Relaxed structures from a DFT study of Co substituting for Al at the coincidence interface of Al3Sc(111) with O-terminated α-quartz SiO2(0001)

They can include metastable forms and reference structures, such as a clean host or a free molecule. Learned potentials proposed many of the starting structures, and made any amorphous part.

A periodic cell (Al59CoO48Sc20Si20), relaxed in r2SCAN with the first 24 atoms held:
148
Lattice="8.6688 5.0049 0 -8.6688 5.0049 0 -0.9895 0.6145 26.0755" pbc="T T T"
Si -1.861 3.516 21.544
Si -6.321 6.066 21.567
Si 2.376 6.011 21.687
Si -1.43 8.113 21.749
O 2.099 2.583 21.96
O -2.145 4.993 22.058
O 1.904 7.372 22.425
O -1.345 9.436 22.685
O -1.459 2.54 22.798
O 2.559 5.065 23.048
O -6.461 5.19 22.994
O -0.917 7.055 22.97
Al 2.22 3.282 23.623
Al -2.137 5.674 23.707
Al 2.312 8.431 23.849
Sc 6.624 5.895 24.072
Al -0.446 3.307 24.202
Sc 0.767 5.935 24.161
Al -0.732 8.459 24.285
Al -3.807 3.241 24.42
Al 3.835 5.717 24.376
Sc -4.898 5.806 24.434
Al -7.719 5.936 24.428
Al -3.647 8.241 24.405
Sc -1.054 3.617 0.396
Al 3.343 6.05 0.43
Sc 1.84 8.507 0.445
Al 0.367 1.088 0.517
Al 1.864 3.612 0.5
Al 0.389 6.064 0.505
Al -1.086 8.593 0.483
Al -3.937 3.567 0.643
Al -5.397 6.044 0.58
Al 6.207 6.044 0.577
Al -2.506 6.096 0.616
Sc 4.707 3.531 0.666
Al -1.023 1.915 2.874
Sc 1.856 1.92 2.896
Al -5.388 4.395 2.895
Al -2.457 4.385 2.901
Al 0.407 4.413 2.872
Al 3.277 4.422 2.913
Al 6.199 4.422 2.947
Al -3.922 6.903 2.94
Sc -1.028 6.93 2.889
Al 1.853 6.908 2.878
Sc 4.74 6.884 2.92
Al 0.41 9.425 2.877
Sc -3.907 5.233 5.206
Al -6.803 5.255 5.233
Al -2.437 2.752 5.272
Al 0.432 2.77 5.295
Al 3.328 2.778 5.28
Al -1.003 5.249 5.257
Sc 1.877 5.279 5.277
Al 4.769 5.257 5.342
Sc 7.663 5.272 5.275
Al 3.322 7.741 5.264
Al -2.471 7.775 5.283
Al 0.424 7.768 5.263
Al -3.884 3.547 7.523
Al -5.357 6.114 7.481
Al -2.435 6.106 7.502
Al 1.902 3.633 7.644
Al 0.455 6.118 7.649
Al -0.996 8.602 7.619
Sc 1.926 8.619 7.622
Al 0.462 1.108 7.65
Sc -1.014 3.633 7.733
Al 3.348 6.112 7.722
Al 6.232 6.106 7.698
Sc 4.774 3.552 7.847
Al -3.948 5.387 9.712
Sc 2.15 1.952 9.925
Sc -1.132 6.825 9.91
Al 0.458 9.393 9.895
Al -0.801 1.837 10.041
Al 6.449 4.559 10.028
Al 0.643 4.53 10.065
Al 1.869 6.973 10.06
Sc 4.81 7.183 10.054
Al 3.344 4.589 10.285
Co -5.924 4.214 10.74
Al -1.817 4.14 10.859
Al -3.26 7.553 11.627
Al -7.254 5.573 12.049
Al 5.106 5.091 12.191
Al 2.107 3.162 12.489
Sc -4.142 4.663 12.493
Al 2.342 7.882 12.499
Al -0.48 6.747 12.593
Sc -1.075 2.099 12.941
O -3.683 6.585 13.154
O 0.516 3.541 13.292
O -8.526 5.405 13.398
O 5.694 6.191 13.595
O 0.897 7.9 13.636
O -4.911 3.002 13.665
O 2.994 3.104 14.028
O -0.754 5.748 14.015
Si -0.027 4.437 14.533
Si 4.531 6.87 14.535
Si -4.49 7.147 14.455
Si 0.313 9.189 14.483
O 3.468 5.749 14.992
O -1.105 3.277 15.08
O -5.062 5.741 15.088
O -1.092 8.701 15.077
O -3.501 7.808 15.54
O -7.44 4.781 15.672
O 1.06 4.778 15.668
O -3.464 2.556 15.826
Si 2.458 5.381 16.209
Si -2.137 8.269 16.236
Si -6.078 5.402 16.304
Si -2.064 3.094 16.409
O 2.176 6.771 16.996
O -2.211 4.535 17.082
O 6.234 4.58 17.122
O -5.441 4.236 17.203
O 3.13 4.285 17.18
O -6.298 6.729 17.205
O -1.547 7.089 17.17
O -1.449 2.005 17.425
Si -1.7 5.737 18.044
Si 2.808 7.891 17.975
Si 2.763 3.018 18.119
Si 6.975 5.575 18.155
O -0.265 9.948 18.546
O -0.257 5.357 18.65
O 4.155 7.315 18.637
O 1.485 3.412 19.009
O -4.631 7.731 19.072
O 1.725 8.259 19.105
O -2.792 5.899 19.215
O 6.044 5.737 19.473
Si 0.592 9.227 19.715
Si 0.453 4.397 19.753
Si 4.865 6.738 19.962
Si -3.775 6.814 20.113
O -0.657 3.478 20.455
O -0.374 8.241 20.547
O -7.404 5.404 20.572
O -3.186 2.92 20.828
O 1.187 5.382 20.811
O -4.823 5.89 20.941
O 3.749 5.978 20.854
O -2.869 7.744 21.102

A periodic cell (Al59CoO48Sc20Si20, net moment 0.8 μB), relaxed in r2SCAN with the first 24 atoms held:
148
Lattice="8.6688 5.0049 0 -8.6688 5.0049 0 -0.9895 0.6145 26.0755" pbc="T T T"
Si -1.861 3.516 21.544
Si -6.321 6.066 21.567
Si 2.376 6.011 21.687
Si -1.43 8.113 21.749
O 2.099 2.583 21.96
O -2.145 4.993 22.058
O 1.904 7.372 22.425
O -1.345 9.436 22.685
O -1.459 2.54 22.798
O 2.559 5.065 23.048
O -6.461 5.19 22.994
O -0.917 7.055 22.97
Al 2.22 3.282 23.623
Al -2.137 5.674 23.707
Al 2.312 8.431 23.849
Sc 6.624 5.895 24.072
Al -0.446 3.307 24.202
Sc 0.767 5.935 24.161
Al -0.732 8.459 24.285
Al -3.807 3.241 24.42
Al 3.835 5.717 24.376
Sc -4.898 5.806 24.434
Al -7.719 5.936 24.428
Al -3.647 8.241 24.405
Sc -1.07 3.611 0.396
Al 3.328 6.045 0.427
Sc 1.824 8.502 0.447
Al 0.353 1.081 0.512
Al 1.847 3.607 0.5
Al 0.372 6.056 0.501
Al -1.104 8.585 0.48
Al -3.954 3.562 0.644
Al -5.407 6.03 0.583
Al 6.188 6.038 0.575
Al -2.527 6.085 0.621
Sc 4.687 3.52 0.659
Al -1.055 1.906 2.865
Sc 1.83 1.902 2.886
Al -5.417 4.381 2.909
Al -2.496 4.376 2.906
Al 0.368 4.396 2.866
Al 3.246 4.405 2.905
Al 6.16 4.398 2.941
Al -3.952 6.879 2.946
Sc -1.059 6.917 2.883
Al 1.824 6.894 2.875
Sc 4.706 6.875 2.913
Al 0.385 9.409 2.875
Sc 7.611 5.245 5.244
Al 0.389 7.748 5.241
Al -2.493 2.735 5.256
Al 0.385 2.742 5.252
Al 3.275 2.741 5.27
Al -6.843 5.238 5.25
Sc -3.946 5.218 5.274
Al -1.06 5.244 5.254
Al 4.718 5.235 5.297
Sc 1.826 5.253 5.258
Al -2.506 7.734 5.288
Al 3.277 7.73 5.276
Al 0.349 1.044 7.612
Al -3.945 3.548 7.644
Sc -1.06 3.583 7.614
Al 1.814 3.606 7.59
Al -2.55 6.043 7.648
Al -5.398 6.054 7.59
Al 0.376 6.075 7.625
Al 6.162 6.072 7.624
Al -1.052 8.582 7.596
Sc 1.821 8.56 7.627
Sc 4.697 3.56 7.704
Al 3.266 6.062 7.681
Sc 1.834 1.981 9.849
Al -5.378 4.359 9.939
Al 6.347 4.483 9.946
Sc -1.082 6.917 9.916
Al -1.017 1.912 9.98
Sc 4.746 6.897 10.014
Al 0.39 4.457 10.06
Al -3.998 6.83 10.056
Al -2.43 4.345 10.162
Al 3.247 4.45 10.248
Al 1.802 6.854 10.153
Al 0.464 9.43 10.178
Co -6.387 5.557 11.707
Al 5.123 4.966 12.247
Al -2.49 7.651 12.176
Al 2.347 8.257 12.339
Sc -4.137 4.954 12.526
Al -0.007 6.806 12.502
Al 2.316 2.782 12.59
Sc -0.942 1.97 12.878
O 0.725 3.229 13.349
O 5.642 6.301 13.43
O -4.866 3.143 13.482
O -3.254 6.582 13.455
O -8.989 5.34 13.559
O 1.002 8.043 13.574
O -0.273 5.618 13.737
O 3.308 3.16 14.015
Si 4.531 7.014 14.402
Si 0.214 4.308 14.46
Si 0.284 9.212 14.501
Si -4.272 7.161 14.596
O -1.045 3.367 15.012
O 3.502 5.891 14.951
O -4.952 5.767 15.12
O -0.885 8.404 15.265
O -7.408 4.92 15.582
O -3.425 2.714 15.674
O 1.221 4.666 15.662
O -3.421 7.802 15.79
Si 2.551 5.42 16.189
Si -2.04 3.237 16.315
Si -6.055 5.468 16.269
Si -2.022 8.292 16.393
O -2.186 4.697 16.971
O 6.359 4.743 17.02
O 2.169 6.791 16.972
O -5.488 4.281 17.19
O 3.243 4.372 17.214
O -6.25 6.816 17.151
O -1.48 2.182 17.41
O -1.529 7.231 17.501
Si 2.761 7.933 17.951
Si 2.838 3.069 18.101
Si -1.691 5.747 18.11
Si 6.999 5.731 18.116
O 4.104 7.389 18.647
O -0.256 10.103 18.561
O -0.252 5.289 18.658
O 1.565 3.434 19.022
O -4.57 7.704 19.051
O 1.647 8.29 19.051
O -2.799 5.78 19.282
O 6.019 5.809 19.407
Si 0.556 9.281 19.694
Si 0.482 4.364 19.766
Si 4.838 6.782 19.941
Si -3.759 6.777 20.119
O -0.63 3.447 20.478
O -0.408 8.289 20.524
O -7.404 5.407 20.585
O -3.193 2.933 20.836
O 1.179 5.376 20.828
O 3.743 5.994 20.841
O -4.826 5.883 20.954
O -2.864 7.715 21.112

A periodic cell (Al59CoO48Sc20Si20, net moment 1.6 μB), relaxed in r2SCAN with the first 24 atoms held:
148
Lattice="8.6688 5.0049 0 -8.6688 5.0049 0 -0.9895 0.6145 26.0755" pbc="T T T"
Si -1.861 3.516 21.544
Si -6.321 6.066 21.567
Si 2.376 6.011 21.687
Si -1.43 8.113 21.749
O 2.099 2.583 21.96
O -2.145 4.993 22.058
O 1.904 7.372 22.425
O -1.345 9.436 22.685
O -1.459 2.54 22.798
O 2.559 5.065 23.048
O -6.461 5.19 22.994
O -0.917 7.055 22.97
Al 2.22 3.282 23.623
Al -2.137 5.674 23.707
Al 2.312 8.431 23.849
Sc 6.624 5.895 24.072
Al -0.446 3.307 24.202
Sc 0.767 5.935 24.161
Al -0.732 8.459 24.285
Al -3.807 3.241 24.42
Al 3.835 5.717 24.376
Sc -4.898 5.806 24.434
Al -7.719 5.936 24.428
Al -3.647 8.241 24.405
Sc -1.08 3.618 0.393
Al 3.32 6.05 0.427
Sc 1.814 8.507 0.449
Al 0.342 1.085 0.512
Al 1.835 3.615 0.505
Al 0.361 6.063 0.502
Al -1.115 8.591 0.48
Al -3.965 3.565 0.643
Al -5.417 6.035 0.584
Al 6.178 6.042 0.58
Al -2.541 6.091 0.624
Sc 4.673 3.525 0.656
Al -1.074 1.914 2.869
Sc 1.81 1.91 2.886
Al -5.436 4.39 2.908
Al -2.516 4.386 2.906
Al 0.352 4.407 2.869
Al 3.227 4.415 2.908
Al 6.139 4.408 2.943
Al -3.973 6.891 2.946
Sc -1.081 6.926 2.886
Al 1.804 6.904 2.881
Sc 4.687 6.886 2.918
Al 0.362 9.42 2.877
Al 0.36 2.755 5.246
Al 0.364 7.758 5.237
Al -2.53 2.751 5.263
Al 3.244 2.752 5.272
Al -6.874 5.248 5.25
Sc -3.979 5.232 5.272
Al 4.69 5.244 5.295
Al -1.088 5.261 5.252
Sc 1.802 5.262 5.274
Sc 7.578 5.261 5.262
Al -2.538 7.745 5.283
Al 3.255 7.744 5.282
Al 0.305 1.069 7.631
Sc -1.079 3.607 7.584
Al 1.785 3.616 7.639
Al -5.445 6.075 7.589
Al 0.347 6.086 7.624
Al 6.114 6.102 7.649
Al -1.098 8.581 7.586
Sc 1.789 8.57 7.614
Al -3.953 3.602 7.711
Sc 4.662 3.578 7.691
Al -2.577 6.034 7.655
Al 3.245 6.093 7.68
Sc 1.784 1.955 9.89
Co -2.561 4.348 9.929
Al -5.421 4.399 9.908
Al 6.279 4.497 9.927
Sc -1.109 6.916 9.912
Al -1.172 2.073 10.016
Al -3.957 6.704 9.958
Al 0.346 9.431 9.986
Al 0.245 4.441 10.088
Sc 4.638 6.929 10.068
Al 3.193 4.434 10.23
Al 1.73 6.845 10.159
Al -6.996 5.423 12.083
Al -2.57 7.594 12.132
Al 5.16 4.963 12.25
Sc -4.039 4.813 12.328
Al 2.479 7.996 12.425
Al 2.263 3.008 12.463
Al -0.076 6.761 12.54
Sc -0.878 1.953 12.844
O 0.671 3.352 13.289
O -8.453 5.324 13.389
O -3.373 6.472 13.357
O -4.676 3.018 13.459
O 5.839 6.176 13.538
O 1.082 7.866 13.688
O -0.473 5.635 13.822
O 3.214 3.05 13.95
Si 4.677 6.912 14.438
Si 0.157 4.345 14.475
Si -4.328 7.097 14.528
Si 0.43 9.149 14.504
O 3.595 5.818 14.943
O -0.98 3.298 15.082
O -0.958 8.623 15.114
O -4.953 5.75 15.195
O 1.237 4.734 15.6
O -3.421 7.843 15.626
O -3.371 2.639 15.735
O -7.362 4.806 15.689
Si 2.584 5.424 16.161
Si -2.041 8.317 16.276
Si -1.99 3.172 16.373
Si -6.026 5.444 16.354
O 2.234 6.818 16.92
O -2.165 4.63 17.013
O 6.324 4.689 17.058
O 3.222 4.355 17.193
O -6.279 6.8 17.203
O -5.421 4.295 17.299
O -1.491 7.18 17.283
O -1.435 2.112 17.46
Si 2.809 7.907 17.972
Si 2.81 3.081 18.114
Si 7.011 5.658 18.147
Si -1.679 5.774 18.057
O 4.14 7.311 18.644
O -0.24 10.012 18.553
O -0.248 5.357 18.66
O 1.531 3.466 19.009
O -4.598 7.755 19.074
O 1.681 8.225 19.076
O -2.791 5.885 19.219
O 6.053 5.757 19.454
Si 0.588 9.23 19.703
Si 0.462 4.402 19.76
Si 4.864 6.739 19.96
Si -3.768 6.814 20.112
O -0.645 3.473 20.461
O -0.392 8.256 20.534
O -7.387 5.383 20.574
O -3.187 2.92 20.83
O 1.174 5.389 20.83
O -4.823 5.897 20.938
O 3.752 5.974 20.856
O -2.869 7.735 21.114
